Relaxed structures from a DFT study of one Pb atom on free-standing monolayer 1T-ZrS2 with two S vacancies, one in each face and as close as they can be

They can include metastable forms and reference structures, such as a clean host or a free molecule. Learned potentials proposed many of the starting structures, and made any amorphous part.

A slab (PbS30Zr16, net moment 2 μB), relaxed in r2SCAN+rVV10:
47
Lattice="14.7135 0 0 -7.3568 12.7423 0 0 0 17" pbc="T T F"
S 0.802 2.608 6.494
S 4.801 2.775 6.475
S -4.701 12.138 6.494
S -0.992 5.821 6.617
S 2.793 5.843 6.624
S -2.815 8.977 6.618
S -0.903 12.244 6.623
S 11.916 2.64 6.697
S 10.095 5.832 6.735
S 0.912 9.024 6.654
S 8.241 9.005 6.698
S 8.343 2.687 6.751
S 6.495 5.887 6.751
S 4.609 9.094 6.788
S 2.821 12.191 6.787
Zr 2.887 1.67 7.523
Zr 0.891 4.814 7.971
Zr -2.745 11.112 7.971
Zr 6.485 1.639 8.12
Zr -0.984 1.752 8.06
Zr 4.659 4.802 8.12
Zr 2.704 7.89 8.095
Zr -0.947 7.952 8.07
Zr -6.335 11.021 8.062
Zr 0.825 11.144 8.095
Zr 10.097 1.598 8.237
Zr 11.918 4.828 8.182
Zr 10.137 7.912 8.182
Zr 6.43 7.951 8.238
Zr 8.304 4.797 8.283
Zr 4.357 11.013 8.382
S 4.409 0.584 9.379
S 2.707 3.53 9.379
S 12.117 0.516 9.541
S 0.884 6.829 9.521
S -1.003 10.098 9.52
S 6.502 10.241 9.542
S 8.219 0.508 9.611
S -0.818 3.653 9.567
S 6.394 3.695 9.614
S -2.732 6.921 9.628
S 4.546 6.869 9.612
S -4.605 10.213 9.568
S 10.15 3.704 9.691
S 8.281 6.943 9.692
S 2.617 10.009 9.692
Pb 1.94 1.122 10.524

A slab (PbS30Zr16), relaxed in r2SCAN+rVV10:
47
Lattice="14.7135 0 0 -7.3568 12.7423 0 0 0 17" pbc="T T F"
S 11.856 2.681 6.509
S 8.247 8.931 6.508
S 0.935 2.624 6.57
S 4.697 2.714 6.576
S -0.921 5.85 6.569
S 2.817 5.848 6.595
S 10.062 5.812 6.569
S -2.753 9.023 6.568
S 0.944 9.042 6.619
S -4.62 12.244 6.57
S -0.886 12.261 6.594
S 8.267 2.669 6.686
S 6.443 5.829 6.685
S 4.612 9.124 6.763
S 2.85 12.178 6.762
Zr 2.924 1.69 7.872
Zr -1.026 1.947 7.909
Zr -6.187 10.885 7.909
Zr 0.94 4.835 8.008
Zr -2.81 4.874 8.026
Zr -4.544 7.878 8.025
Zr -0.938 7.956 8.018
Zr -2.702 11.142 8.007
Zr 10.06 1.648 8.091
Zr 2.705 7.889 8.076
Zr 6.457 7.891 8.091
Zr 0.825 11.144 8.075
Zr 6.478 1.595 8.183
Zr 4.62 4.816 8.184
Zr 8.298 4.794 8.171
Zr 4.308 10.985 8.374
S 12.181 0.566 9.42
S 6.578 10.268 9.422
S 4.516 0.545 9.47
S 2.728 3.642 9.47
S -0.875 3.723 9.515
S -2.725 6.925 9.54
S 0.889 6.88 9.506
S -4.572 10.127 9.514
S -0.957 10.076 9.506
S 8.301 0.537 9.592
S 6.455 3.729 9.612
S 10.165 3.73 9.559
S 4.614 6.924 9.593
S 8.311 6.941 9.559
S 2.626 10.013 9.724
Pb 7.316 12.722 10.492
